Relaxed point defects in Be3Al4N6 (P63/mmc)

Each is one defect in a periodic cell, named by the atoms that it adds and removes. Nearby atoms may have rearranged, and its site needn't be the most stable one. Unless it was free, the lattice is the bulk crystal's, which may come from another functional.

F in place of one N atom (Al72Be54FN107, charge +2), loosely relaxed in r2SCAN:
234
Lattice="9.1815 0 0 4.5907 7.9514 0 0 0 29.1402" pbc="T T T"
F 8.836 0.405 0.034
N 1.593 2.631 0.01
N 6.117 5.315 -0.003
N 7.662 7.933 -0.002
N 10.669 7.926 -0.001
N 4.595 2.664 0.071
Be 9.151 1.98 0.748
Be 10.747 4.371 0.748
Be 3.147 1.857 0.849
Be 6.019 1.852 0.826
Be 7.631 4.38 0.767
Be 6.499 6.853 0.799
Be 11.928 6.907 0.785
Be 9.194 7.1 0.761
Be 4.602 4.3 0.852
N 9.181 1.783 2.391
N 7.651 4.428 2.427
N 10.715 4.419 2.411
N 6.136 7.067 2.371
N 9.181 7.071 2.424
N 12.23 7.062 2.384
N 3.078 1.779 2.485
N 6.116 1.781 2.465
N 4.597 4.408 2.484
Al -0.001 0.001 2.887
Al 6.118 0.007 2.946
Al 7.655 2.658 2.948
Al 10.709 2.654 2.941
Al 3.06 5.298 2.947
Al 9.185 5.302 2.933
Al 3.064 0.007 2.953
Al 4.596 2.652 3.019
Al 6.122 5.304 2.959
N 4.591 7.949 4.846
N 7.656 2.653 4.895
N 10.705 2.652 4.893
N 6.123 5.308 4.898
N 9.184 5.3 4.888
N 12.238 5.306 4.893
N 7.648 7.947 4.896
N 10.714 7.948 4.892
N 4.594 2.65 4.953
Al 3.049 1.763 5.422
Al 6.137 1.761 5.428
Al 9.183 1.759 5.42
Al 4.591 4.434 5.425
Al 7.657 4.423 5.423
Al 10.712 4.42 5.424
Al 6.115 7.076 5.427
Al 9.183 7.066 5.422
Al 12.251 7.075 5.423
N 3.063 1.77 7.341
N 6.131 1.77 7.343
N 9.188 1.769 7.343
Be 4.591 2.65 7.329
N 4.597 4.427 7.342
N 7.658 4.423 7.343
N 10.718 4.423 7.343
N 6.125 7.075 7.344
N 9.189 7.073 7.343
N 12.25 7.074 7.344
Be 3.061 0 7.402
Be 1.53 2.65 7.398
Be 7.655 2.651 7.4
Be 3.061 5.303 7.404
Be 6.122 5.303 7.403
Be 9.183 5.301 7.403
Be 10.714 7.95 7.406
Be 0 0.001 7.458
Al 3.071 1.773 9.272
Al 6.117 1.772 9.274
Al 9.184 1.776 9.281
Al 4.593 4.412 9.273
Al 7.655 4.419 9.277
Al 10.715 4.417 9.277
Al 6.129 7.066 9.281
Al 9.184 7.071 9.277
Al 12.241 7.066 9.282
N 0.002 0.002 9.711
N 3.062 0.003 9.729
N 6.122 0.002 9.729
N 1.535 2.65 9.731
N 4.592 2.652 9.748
N 7.649 2.651 9.73
N 3.062 5.299 9.729
N 6.122 5.298 9.729
N 9.184 5.302 9.73
Al 0.004 0.002 11.716
Al 3.066 0.004 11.722
Al 6.124 0.004 11.722
Al 1.536 2.652 11.722
Al 4.595 2.652 11.726
Al 7.654 2.652 11.722
Al 3.066 5.301 11.722
Al 6.124 5.301 11.721
Al 9.185 5.302 11.723
N 3.065 1.77 12.166
N 6.128 1.77 12.165
N 9.187 1.768 12.156
N 4.596 4.421 12.165
N 7.656 4.42 12.16
N 10.718 4.42 12.161
N 6.126 7.072 12.154
N 9.187 7.071 12.16
N 12.248 7.071 12.155
Be 3.058 1.765 13.839
Be 6.131 1.765 13.839
Be 9.186 1.765 13.835
Be 4.594 4.425 13.839
Be 7.658 4.42 13.838
Be 10.713 4.42 13.837
Be 6.122 7.07 13.834
Be 9.186 7.066 13.837
Be 12.249 7.07 13.834
N 1.531 2.646 14.57
N 4.592 2.649 14.574
N 7.654 2.646 14.569
N 3.063 5.302 14.569
N 6.121 5.303 14.569
N 9.183 5.299 14.564
N 4.593 7.949 14.568
N 10.716 7.949 14.568
N 7.65 7.95 14.569
Be 1.527 0.878 15.303
Be 4.589 0.883 15.3
Be 7.653 0.878 15.302
Be 3.063 3.528 15.301
Be 6.116 3.529 15.3
Be 9.181 3.524 15.298
Be 4.59 6.184 15.303
Be 7.644 6.184 15.298
Be 10.717 6.184 15.298
N 1.526 0.877 16.983
N 4.588 0.877 16.977
N 7.649 0.878 16.98
N 3.057 3.529 16.979
N 6.118 3.529 16.977
N 9.179 3.527 16.972
N 4.588 6.18 16.984
N 7.647 6.18 16.972
N 10.709 6.179 16.972
Al 4.59 2.646 17.415
Al 7.65 2.648 17.416
Al 10.709 2.648 17.416
Al 6.122 5.297 17.416
Al 9.18 5.296 17.412
Al 12.238 5.298 17.416
Al 4.588 7.948 17.421
Al 7.651 7.945 17.416
Al 10.71 7.946 17.416
N 1.529 2.65 19.411
N 4.591 2.648 19.409
N 7.654 2.65 19.406
N 3.059 5.299 19.41
N 6.124 5.298 19.41
N 9.182 5.299 19.39
N 4.591 7.95 19.426
N 7.654 7.947 19.41
N 10.711 7.946 19.407
Al 1.535 0.882 19.857
Al 4.591 0.879 19.861
Al 7.644 0.883 19.858
Al 3.059 3.531 19.86
Al 6.122 3.529 19.861
Al 9.18 3.538 19.865
Al 4.59 6.176 19.857
Al 7.657 6.176 19.865
Al 10.704 6.177 19.866
Be 1.532 2.647 21.728
Be 4.591 2.648 21.733
Be 7.651 2.645 21.745
Be 3.062 5.299 21.732
Be 6.12 5.299 21.733
Be 4.591 7.95 21.682
Be 7.651 7.95 21.733
Be 10.715 7.95 21.742
N 1.524 0.876 21.796
N 4.587 0.876 21.795
N 7.649 0.875 21.797
N 3.056 3.527 21.796
N 6.116 3.526 21.795
N 9.177 3.522 21.797
Be 9.183 5.298 21.806
N 4.586 6.18 21.795
N 7.644 6.179 21.797
N 10.711 6.179 21.798
Al 1.522 0.876 23.717
Al 4.591 0.883 23.715
Al 7.66 0.874 23.721
Al 3.062 3.529 23.718
Al 6.116 3.528 23.715
Al 9.182 3.515 23.714
Al 4.589 6.192 23.714
Al 7.639 6.187 23.713
Al 10.725 6.188 23.716
N 3.06 0.003 24.243
N 6.124 0.003 24.245
N 7.648 2.644 24.242
N 3.069 5.299 24.247
N 6.115 5.299 24.241
N 9.184 5.297 24.189
N 1.534 2.644 24.25
N 4.591 2.647 24.252
N 4.595 7.949 24.297
Al 9.184 5.292 26.124
Al 6.121 -0.001 26.197
Al 4.591 2.644 26.205
Al 7.644 2.647 26.189
Al 10.709 2.654 26.197
Al 6.124 5.298 26.18
Al 12.236 5.298 26.191
Al 7.658 7.942 26.184
Al 4.594 7.95 26.258
N 4.587 0.877 26.724
N 3.062 3.53 26.718
N 6.115 3.535 26.715
N 9.173 3.539 26.673
N 7.662 6.169 26.656
N 10.696 6.173 26.664
N 1.549 0.885 26.762
N 7.638 0.888 26.75
N 4.591 6.167 26.764
Be 1.909 1.087 28.339
Be 9.114 3.65 28.312
Be 4.597 5.754 28.34
Be 7.752 6.112 28.289
Be 10.603 6.13 28.303
Be 4.616 0.814 28.387
Be 7.462 1.009 28.393
Be 3.05 3.535 28.381
Be 6.173 3.54 28.377
N 7.624 2.732 29.133
N 3.07 5.294 29.136
N 9.178 5.294 29.072

F in place of one N atom (Al72Be54FN107), loosely relaxed in r2SCAN:
234
Lattice="9.1815 0 0 4.5907 7.9514 0 0 0 29.1402" pbc="T T T"
N 6.009 0.1 0.037
N 4.445 2.708 0.087
N 10.641 2.787 0.097
N 12.094 5.306 0.098
F 8.503 0.429 0.255
Be 4.431 4.425 0.74
Be 7.618 4.401 0.738
Be 6.366 6.914 0.673
Be 9.183 7.088 0.727
Be 5.853 1.834 0.795
Be 2.948 1.991 0.765
Be 9.112 2.016 0.756
Be 10.671 4.439 0.817
Be 11.978 7.015 0.756
N 6.101 7.084 2.346
N 2.993 1.802 2.433
N 9.128 1.808 2.426
N 7.618 4.447 2.433
N 4.539 4.465 2.426
N 9.145 7.091 2.429
N 12.184 7.103 2.417
N 6.046 1.815 2.453
N 10.657 4.454 2.516
Al 9.154 0.018 2.838
Al 3.018 0.028 2.869
Al 6.07 0.04 2.896
Al 4.519 2.698 2.901
Al 7.591 2.679 2.893
Al 10.649 2.678 2.917
Al 6.079 5.329 2.876
Al 9.127 5.337 2.927
Al 12.196 5.343 2.902
N 9.155 0.014 4.828
N 3.022 0.02 4.854
N 6.086 0.024 4.878
N 4.545 2.676 4.88
N 7.611 2.668 4.877
N 10.669 2.662 4.907
N 6.084 5.325 4.861
N 9.135 5.327 4.909
N 12.212 5.331 4.896
Al 10.679 4.442 5.341
Al 3.026 1.78 5.36
Al 6.081 1.792 5.357
Al 9.138 1.769 5.355
Al 4.563 4.443 5.361
Al 7.606 4.436 5.36
Al 6.088 7.091 5.358
Al 9.143 7.101 5.36
Al 12.22 7.103 5.355
Be 10.681 2.668 7.237
Be 9.154 5.317 7.242
Be 3.034 0.016 7.318
Be 6.094 0.019 7.287
N 3.037 1.785 7.291
N 6.095 1.789 7.291
N 9.155 1.783 7.29
Be 4.561 2.668 7.291
Be 7.621 2.664 7.289
N 4.57 4.44 7.292
N 7.625 4.436 7.291
N 10.689 4.439 7.283
Be 6.094 5.316 7.309
Be 12.212 5.319 7.251
N 6.099 7.089 7.292
N 9.159 7.094 7.29
N 12.222 7.093 7.29
Be 9.155 0.015 7.352
Al 3.037 1.787 9.224
Al 6.1 1.78 9.225
Al 9.165 1.79 9.224
Al 4.565 4.433 9.224
Al 7.639 4.432 9.223
Al 10.691 4.429 9.214
Al 6.106 7.077 9.23
Al 9.165 7.076 9.223
Al 12.217 7.075 9.225
N 3.042 0.014 9.701
N 6.1 0.011 9.709
N 9.161 0.013 9.69
N 4.57 2.664 9.709
N 7.63 2.663 9.709
N 10.691 2.665 9.721
N 6.102 5.309 9.705
N 9.164 5.312 9.719
N 12.217 5.311 9.718
Al 3.054 0.01 11.692
Al 6.113 0.009 11.693
Al 9.171 0.009 11.687
Al 4.581 2.659 11.694
Al 7.643 2.658 11.692
Al 10.703 2.662 11.696
Al 6.112 5.307 11.693
Al 9.174 5.308 11.696
Al 12.231 5.308 11.695
N 6.114 7.078 12.144
N 3.054 1.776 12.155
N 6.115 1.776 12.154
N 9.175 1.775 12.152
N 4.584 4.426 12.155
N 7.644 4.425 12.155
N 10.705 4.427 12.163
N 9.176 7.077 12.154
N 12.236 7.078 12.152
Be 3.055 1.768 13.832
Be 6.124 1.768 13.832
Be 9.178 1.767 13.831
Be 4.589 4.425 13.832
Be 7.651 4.42 13.832
Be 10.708 4.422 13.835
Be 6.118 7.073 13.827
Be 9.18 7.07 13.831
Be 12.243 7.075 13.83
N -0.001 -0.001 14.571
N 3.058 0 14.568
N 6.124 0.001 14.573
N 1.53 2.647 14.575
N 4.591 2.65 14.575
N 7.651 2.646 14.573
N 3.062 5.302 14.575
N 6.119 5.302 14.568
N 9.181 5.3 14.57
Be 1.528 0.878 15.31
Be 4.593 0.884 15.308
Be 7.654 0.878 15.313
Be 3.065 3.527 15.31
Be 6.118 3.526 15.308
Be 9.183 3.525 15.309
Be 4.591 6.182 15.31
Be 7.65 6.181 15.304
Be 10.717 6.182 15.309
N 1.535 0.872 16.99
N 4.598 0.874 16.988
N 7.658 0.873 16.997
N 3.067 3.523 16.991
N 6.126 3.523 16.987
N 9.188 3.523 16.986
N 4.597 6.176 16.99
N 7.657 6.174 16.977
N 10.719 6.175 16.987
Al 1.538 2.64 17.445
Al 4.599 2.641 17.448
Al 7.66 2.643 17.446
Al 3.069 5.293 17.444
Al 6.131 5.293 17.442
Al 9.188 5.293 17.44
Al 7.66 7.939 17.441
Al 10.718 7.941 17.447
Al 4.6 7.941 17.452
N 1.549 2.638 19.434
N 4.611 2.637 19.441
N 7.669 2.64 19.435
N 3.079 5.288 19.434
N 6.144 5.291 19.418
N 9.201 5.287 19.419
N 7.67 7.934 19.417
N 10.729 7.939 19.438
N 4.614 7.937 19.451
Al 1.56 0.869 19.916
Al 4.601 0.863 19.914
Al 7.667 0.872 19.908
Al 3.078 3.521 19.913
Al 6.14 3.529 19.914
Al 9.2 3.525 19.915
Al 4.615 6.161 19.915
Al 7.673 6.168 19.922
Al 10.725 6.167 19.914
N 4.617 0.866 21.849
N 7.673 0.862 21.846
Be 1.558 2.63 21.837
Be 4.614 2.635 21.813
Be 7.678 2.632 21.829
N 6.141 3.506 21.847
N 9.205 3.505 21.849
Be 3.091 5.285 21.837
N 7.677 6.16 21.847
N 10.741 6.166 21.848
Be 4.616 7.936 21.786
Be 10.74 7.936 21.819
N 1.548 0.861 21.851
N 3.081 3.513 21.851
Be 6.148 5.281 21.902
Be 9.217 5.279 21.893
N 4.612 6.167 21.85
Be 7.68 7.936 21.904
Al 1.545 0.86 23.787
Al 4.641 0.877 23.781
Al 7.688 0.857 23.781
Al 3.092 3.512 23.793
Al 6.147 3.488 23.778
Al 9.22 3.49 23.783
Al 4.616 6.179 23.786
Al 7.694 6.154 23.766
Al 10.765 6.171 23.78
N 6.158 5.272 24.212
N 9.233 5.271 24.218
N 7.693 7.929 24.211
N 1.569 2.62 24.286
N 4.619 2.633 24.295
N 7.686 2.623 24.279
N 3.104 5.281 24.284
N 4.617 7.935 24.315
N 10.752 7.934 24.287
Al 6.189 5.247 26.165
Al 9.251 5.254 26.184
Al 7.725 7.908 26.165
Al 1.581 2.598 26.289
Al 4.615 2.631 26.301
Al 7.697 2.619 26.265
Al 3.126 5.278 26.278
Al 4.632 7.923 26.325
Al 10.756 7.925 26.275
N 7.72 6.133 26.628
N 1.62 0.819 26.712
N 4.622 0.851 26.711
N 6.161 3.507 26.712
N 9.231 3.505 26.7
N 4.683 6.127 26.708
N 10.756 6.148 26.706
N 7.678 0.865 26.8
N 3.08 3.52 26.753
Be 1.778 0.307 28.294
Be 7.822 6.107 28.33
Be 5.187 6.247 28.295
Be 4.549 0.733 28.397
Be 2.986 3.577 28.431
Be 6.267 3.631 28.392
Be 9.262 3.601 28.386
Be 10.697 5.989 28.37
Be 7.369 1.069 28.463
N 7.614 2.763 29.128
N 6.257 5.212 29.104
N 9.218 5.299 29.102
N 7.793 7.794 29.071

F in place of one N atom (Al72Be54FN107, charge -2), loosely relaxed in r2SCAN:
234
Lattice="9.1815 0 0 4.5907 7.9514 0 0 0 29.1402" pbc="T T T"
Be 9.186 2.112 0.59
Be 6.345 6.937 0.649
Be 11.952 6.897 0.629
Be 6.003 1.746 0.748
Be 3.171 1.754 0.746
Be 4.593 4.305 0.709
Be 7.673 4.411 0.68
Be 10.691 4.398 0.687
Be 9.167 7.131 0.743
Al 9.147 0.031 2.074
N 9.183 1.88 2.162
N 12.166 7.015 2.218
N 4.591 4.399 2.35
N 7.668 4.413 2.316
N 10.696 4.404 2.334
N 6.142 7.043 2.268
N 3.068 1.757 2.412
N 6.119 1.755 2.409
N 9.169 7.076 2.421
Al 10.684 2.638 2.875
Al 7.676 2.65 2.873
Al 6.135 5.29 2.854
Al 9.179 5.286 2.891
Al 12.226 5.289 2.854
Al 7.601 7.928 2.938
Al 10.74 7.924 2.935
Al 4.593 2.659 2.968
F 8.94 0.28 3.96
N 6.245 5.206 4.736
N 12.154 5.253 4.75
N 7.7 2.612 4.819
N 10.65 2.588 4.829
N 9.189 5.28 4.855
N 7.557 7.9 4.908
N 10.796 7.902 4.904
N 4.588 2.681 4.955
Al 10.701 4.373 5.348
Al 9.187 7.052 5.343
Al 9.155 1.597 5.431
Al 3.014 1.75 5.366
Al 6.179 1.753 5.363
Al 7.69 4.364 5.362
Al 4.607 4.632 5.37
Al 12.56 7.03 5.395
Al 5.904 6.936 5.456
Be 9.185 0.025 7.074
Be 4.6 2.68 7.115
Be 7.634 7.93 7.207
Be 10.77 7.926 7.16
N 3.059 1.778 7.296
N 6.151 1.781 7.293
Be 7.686 2.676 7.349
Be 10.693 2.683 7.335
N 4.605 4.417 7.33
N 7.66 4.437 7.31
N 10.738 4.442 7.3
Be 9.193 5.312 7.277
Be 12.263 5.35 7.304
N 9.2 7.078 7.285
N 9.2 1.921 7.414
Be 6.121 5.333 7.363
N 6.197 7.06 7.397
N 12.218 7.061 7.374
Al 3.084 1.767 9.221
Al 6.118 1.761 9.217
Al 4.595 4.405 9.241
Al 7.662 4.424 9.245
Al 10.73 4.426 9.238
Al 9.197 7.093 9.216
Al 12.263 7.093 9.243
Al 9.195 1.772 9.265
Al 6.126 7.096 9.259
N 0.01 0.013 9.831
N 3.082 0.01 9.795
N 6.126 0.007 9.795
N 4.601 2.644 9.791
N 1.561 2.659 9.782
N 7.64 2.655 9.777
N 3.072 5.306 9.779
N 6.126 5.302 9.769
N 9.193 5.314 9.752
Al 0.009 0.006 11.745
Al 3.077 0.007 11.728
Al 6.129 0.007 11.725
Al 4.601 2.649 11.725
Al 1.549 2.655 11.725
Al 7.653 2.652 11.722
Al 3.072 5.307 11.722
Al 6.127 5.306 11.72
Al 9.192 5.31 11.716
N 6.131 1.772 12.249
N 9.193 1.783 12.237
N 4.602 4.421 12.236
N 7.663 4.425 12.224
N 10.721 4.427 12.23
N 6.137 7.071 12.241
N 9.195 7.07 12.244
N 12.249 7.072 12.247
N 3.073 1.772 12.251
Be 3.064 1.77 13.897
Be 6.131 1.77 13.895
Be 9.187 1.787 13.889
Be 4.598 4.418 13.888
Be 7.663 4.421 13.881
Be 10.709 4.42 13.884
Be 6.134 7.063 13.891
Be 9.187 7.056 13.891
Be 12.241 7.064 13.893
N 0.008 0.004 14.677
N 3.066 0.001 14.673
N 6.131 0.002 14.675
N 1.534 2.657 14.666
N 4.599 2.657 14.677
N 7.661 2.657 14.665
N 3.069 5.306 14.669
N 6.129 5.305 14.666
N 9.188 5.303 14.663
Be 1.525 0.876 15.365
Be 4.593 0.874 15.364
Be 7.655 0.876 15.366
Be 3.058 3.539 15.363
Be 6.124 3.537 15.363
Be 9.181 3.532 15.363
Be 4.59 6.181 15.366
Be 7.646 6.182 15.364
Be 10.718 6.183 15.364
N 4.589 0.878 17.049
N 3.056 3.533 17.047
N 6.122 3.533 17.048
N 9.18 3.53 17.04
N 7.648 6.181 17.043
N 10.711 6.181 17.043
N 1.53 0.881 17.055
N 7.649 0.882 17.055
N 4.589 6.179 17.056
Al 4.59 2.649 17.46
Al 7.653 2.652 17.473
Al 10.709 2.652 17.471
Al 6.124 5.298 17.476
Al 9.181 5.298 17.468
Al 12.238 5.299 17.475
Al 4.59 7.949 17.469
Al 7.653 7.946 17.47
Al 10.71 7.946 17.47
N 4.591 2.651 19.445
N 9.182 5.299 19.428
N 0.002 0 19.467
N 7.654 2.655 19.465
N 10.711 2.656 19.463
N 6.126 5.301 19.469
N 12.238 5.301 19.467
N 7.654 7.949 19.467
N 10.711 7.949 19.466
Al 1.531 0.887 19.916
Al 4.59 0.888 19.921
Al 7.649 0.885 19.915
Al 3.064 3.53 19.925
Al 6.115 3.529 19.924
Al 9.181 3.547 19.936
Al 4.589 6.181 19.917
Al 7.665 6.175 19.932
Al 10.696 6.175 19.932
Be -0.001 0 21.798
Be 3.059 0.002 21.814
Be 6.121 0.001 21.814
N 1.523 0.879 21.844
N 7.647 0.879 21.843
Be 7.651 2.651 21.83
Be 10.711 2.651 21.834
Be 3.062 5.301 21.819
Be 6.119 5.301 21.813
N 4.585 6.181 21.846
N 4.585 0.88 21.85
Be 4.59 2.652 21.886
N 3.055 3.531 21.853
N 6.115 3.531 21.852
N 9.176 3.523 21.859
N 7.637 6.185 21.853
N 10.713 6.184 21.854
Be 9.181 5.301 22.002
Al 1.526 0.88 23.765
Al 4.588 0.879 23.779
Al 7.649 0.88 23.765
Al 3.054 3.536 23.785
Al 6.122 3.536 23.784
Al 9.178 3.505 23.79
Al 4.588 6.185 23.771
Al 7.617 6.2 23.774
Al 10.737 6.2 23.777
N 9.178 5.308 24.148
N 4.59 2.651 24.239
N 3.055 0.008 24.258
N 6.124 0.009 24.259
N 9.18 0.002 24.259
N 1.534 2.64 24.254
N 7.644 2.64 24.257
N 3.067 5.302 24.263
N 6.111 5.302 24.265
Al 9.171 5.31 26.122
Al 3.048 0.007 26.237
Al 6.123 0.007 26.24
Al 1.529 2.64 26.246
Al 4.586 2.65 26.236
Al 7.641 2.638 26.248
Al 13.769 7.948 26.231
Al 6.107 5.303 26.256
Al 12.242 5.304 26.256
N 9.174 3.558 26.583
N 7.66 6.179 26.624
N 10.682 6.177 26.616
N 1.517 0.876 26.704
N 4.583 0.882 26.662
N 7.654 0.872 26.706
N 3.057 3.53 26.662
N 6.111 3.529 26.667
N 4.583 6.192 26.703
Be 9.169 3.649 28.249
Be 4.586 0.827 28.339
Be 6.203 3.549 28.346
Be 2.961 3.56 28.341
Be 7.734 6.129 28.297
Be 10.585 6.115 28.284
Be 1.491 0.879 28.398
Be 7.687 0.882 28.398
Be 4.585 6.218 28.394
N 7.682 2.718 28.977
N 10.685 2.724 28.984
N 6.173 5.29 29.023
N 9.175 5.299 29
N 12.172 5.282 29.01
N 4.591 2.614 29.12
N 4.606 7.947 29.119
N 7.697 7.93 29.064
N 10.65 7.932 29.054

F in place of one N atom (Al72Be54FN107, charge -1, atomic moments summing to 0.4 μB), loosely relaxed in r2SCAN:
234
Lattice="9.1815 0 0 4.5907 7.9514 0 0 0 29.1402" pbc="T T T"
N 4.593 2.617 0.005
N 4.608 7.933 0.014
Be 9.186 2.134 0.625
Be 11.95 6.892 0.634
Be 6.018 1.746 0.744
Be 3.158 1.754 0.742
Be 4.608 4.314 0.723
Be 7.644 4.423 0.714
Be 10.71 4.405 0.721
Be 6.307 6.953 0.669
Be 9.158 7.111 0.742
Al 9.125 0.034 2.069
N 9.182 1.876 2.206
N 12.155 7.011 2.226
N 6.117 7.059 2.313
N 3.062 1.76 2.414
N 6.124 1.755 2.411
N 4.591 4.402 2.381
N 7.65 4.427 2.37
N 10.704 4.412 2.391
N 9.16 7.075 2.426
Al 4.592 2.645 2.93
Al 10.691 2.636 2.882
Al 7.666 2.654 2.879
Al 6.116 5.309 2.881
Al 9.175 5.295 2.898
Al 12.24 5.302 2.87
Al 7.602 7.937 2.919
Al 10.726 7.927 2.912
F 8.793 0.269 4.005
N 7.68 2.643 4.834
N 6.175 5.261 4.811
N 12.233 5.316 4.819
N 4.589 2.647 4.92
N 10.66 2.592 4.853
N 9.191 5.285 4.871
N 7.584 7.912 4.892
N 10.765 7.915 4.888
Al 10.725 4.397 5.348
Al 9.138 1.633 5.424
Al 3.029 1.743 5.373
Al 6.172 1.75 5.366
Al 7.671 4.392 5.374
Al 4.608 4.485 5.368
Al 9.188 7.058 5.352
Al 12.483 7.134 5.379
Al 6.011 7.001 5.483
Be 0.013 0.011 7.099
Be 4.607 2.65 7.206
Be 10.758 7.923 7.214
N 3.074 1.767 7.304
N 6.148 1.77 7.301
Be 10.708 2.667 7.332
N 4.613 4.423 7.31
N 7.674 4.419 7.319
N 10.742 4.427 7.298
Be 9.201 5.3 7.288
Be 12.254 5.329 7.302
N 9.21 7.071 7.294
Be 7.667 7.925 7.295
N 9.213 1.862 7.386
Be 7.687 2.657 7.359
Be 6.152 5.302 7.41
N 6.21 7.038 7.396
N 12.234 7.049 7.351
Al 3.087 1.766 9.237
Al 6.128 1.755 9.23
Al 4.597 4.407 9.241
Al 10.735 4.42 9.241
Al 9.208 7.079 9.231
Al 12.273 7.083 9.241
Al 9.206 1.758 9.264
Al 7.679 4.415 9.259
Al 6.133 7.084 9.271
N 6.133 5.291 9.742
N 9.204 5.307 9.745
N 0.017 0.002 9.81
N 3.088 0.004 9.77
N 4.608 2.646 9.765
N 7.655 2.644 9.753
N 1.562 2.653 9.764
N 3.077 5.302 9.76
N 10.729 7.95 9.772
Al 0.014 0.002 11.739
Al 3.081 0.004 11.726
Al 6.137 0.002 11.722
Al 4.606 2.648 11.721
Al 7.663 2.648 11.72
Al 1.549 2.653 11.724
Al 3.076 5.306 11.72
Al 6.133 5.301 11.718
Al 9.199 5.304 11.719
N 3.077 1.77 12.217
N 6.137 1.77 12.215
N 9.198 1.776 12.214
N 4.607 4.419 12.207
N 7.668 4.42 12.196
N 10.729 4.423 12.207
N 6.142 7.067 12.211
N 9.2 7.068 12.213
N 12.256 7.069 12.222
Be 3.07 1.77 13.876
Be 6.134 1.769 13.874
Be 9.193 1.78 13.874
Be 4.602 4.417 13.87
Be 7.664 4.418 13.865
Be 10.72 4.418 13.87
Be 6.139 7.06 13.873
Be 9.193 7.061 13.872
Be 12.248 7.063 13.877
N 0.011 0.001 14.639
N 3.069 -0.001 14.635
N 6.132 0.001 14.639
N 1.539 2.654 14.632
N 4.601 2.654 14.637
N 7.661 2.654 14.63
N 3.071 5.302 14.635
N 6.131 5.302 14.631
N 9.19 5.301 14.628
Be 1.532 0.875 15.346
Be 4.596 0.875 15.346
Be 7.655 0.877 15.347
Be 3.063 3.537 15.345
Be 6.127 3.535 15.345
Be 9.184 3.533 15.343
Be 4.595 6.18 15.348
Be 7.652 6.181 15.345
Be 10.719 6.183 15.346
N 1.532 0.881 17.032
N 4.591 0.879 17.027
N 7.651 0.881 17.032
N 3.059 3.532 17.025
N 6.123 3.532 17.026
N 9.182 3.53 17.018
N 4.592 6.179 17.033
N 7.65 6.181 17.022
N 10.714 6.181 17.022
Al 4.592 2.649 17.456
Al 7.655 2.652 17.464
Al 10.711 2.651 17.462
Al 3.06 5.298 17.465
Al 6.125 5.298 17.467
Al 9.183 5.298 17.458
Al 4.593 7.949 17.461
Al 7.654 7.947 17.463
Al 10.712 7.946 17.463
N 4.591 2.652 19.438
N 9.182 5.301 19.42
N 0.001 0.001 19.455
N 3.063 -0.001 19.456
N 7.654 2.656 19.453
N 10.711 2.656 19.451
N 6.126 5.301 19.458
N 12.238 5.302 19.456
N 10.711 7.95 19.456
Al 1.53 0.887 19.911
Al 4.59 0.889 19.917
Al 7.649 0.886 19.911
Al 3.062 3.531 19.92
Al 6.116 3.53 19.919
Al 9.181 3.547 19.928
Al 4.589 6.182 19.911
Al 7.664 6.178 19.925
Al 10.698 6.177 19.926
Be 3.059 0.004 21.811
Be 6.12 0.003 21.812
Be 9.18 0.001 21.798
N 1.522 0.881 21.841
N 4.584 0.881 21.848
N 7.646 0.88 21.841
Be 7.65 2.652 21.825
Be 10.71 2.653 21.831
N 6.114 3.532 21.849
Be 6.117 5.302 21.808
Be 12.241 5.303 21.816
N 4.584 6.182 21.842
N 7.637 6.186 21.848
Be 4.589 2.653 21.871
N 3.053 3.532 21.85
N 9.174 3.526 21.853
N 10.71 6.186 21.851
Be 9.179 5.304 21.973
Al 1.523 0.882 23.764
Al 4.586 0.882 23.781
Al 7.647 0.882 23.764
Al 3.053 3.538 23.783
Al 6.118 3.537 23.78
Al 9.175 3.51 23.782
Al 4.585 6.187 23.768
Al 7.617 6.201 23.769
Al 10.731 6.201 23.775
N 4.587 2.654 24.249
N 9.174 5.31 24.165
N 3.052 0.009 24.264
N 6.122 0.01 24.266
N 9.178 0.003 24.266
N 1.53 2.644 24.259
N 7.643 2.643 24.261
N 3.063 5.305 24.267
N 6.109 5.304 24.268
Al 9.164 5.313 26.131
Al 3.043 0.01 26.241
Al 6.119 0.009 26.246
Al 7.639 2.642 26.245
Al 10.704 2.645 26.244
Al 4.581 2.653 26.243
Al 6.102 5.304 26.249
Al 13.765 7.95 26.235
Al 12.237 5.306 26.252
N 9.169 3.562 26.614
N 7.65 6.182 26.649
N 10.677 6.178 26.636
N 1.511 0.881 26.722
N 4.578 0.884 26.68
N 7.652 0.877 26.725
N 3.05 3.533 26.681
N 6.109 3.532 26.686
N 4.578 6.191 26.72
Be 9.162 3.661 28.275
Be 7.717 6.136 28.316
Be 10.577 6.113 28.296
Be 4.587 0.832 28.353
Be 1.491 0.878 28.411
Be 7.685 0.883 28.41
Be 6.198 3.547 28.36
Be 2.951 3.574 28.354
Be 4.58 6.206 28.406
N 7.675 2.723 29.027
N 10.681 2.734 29.031
N 9.163 5.315 29.043
N 12.163 5.277 29.041
N 6.155 5.286 29.07
N 7.678 7.939 29.093
N 10.649 7.938 29.073
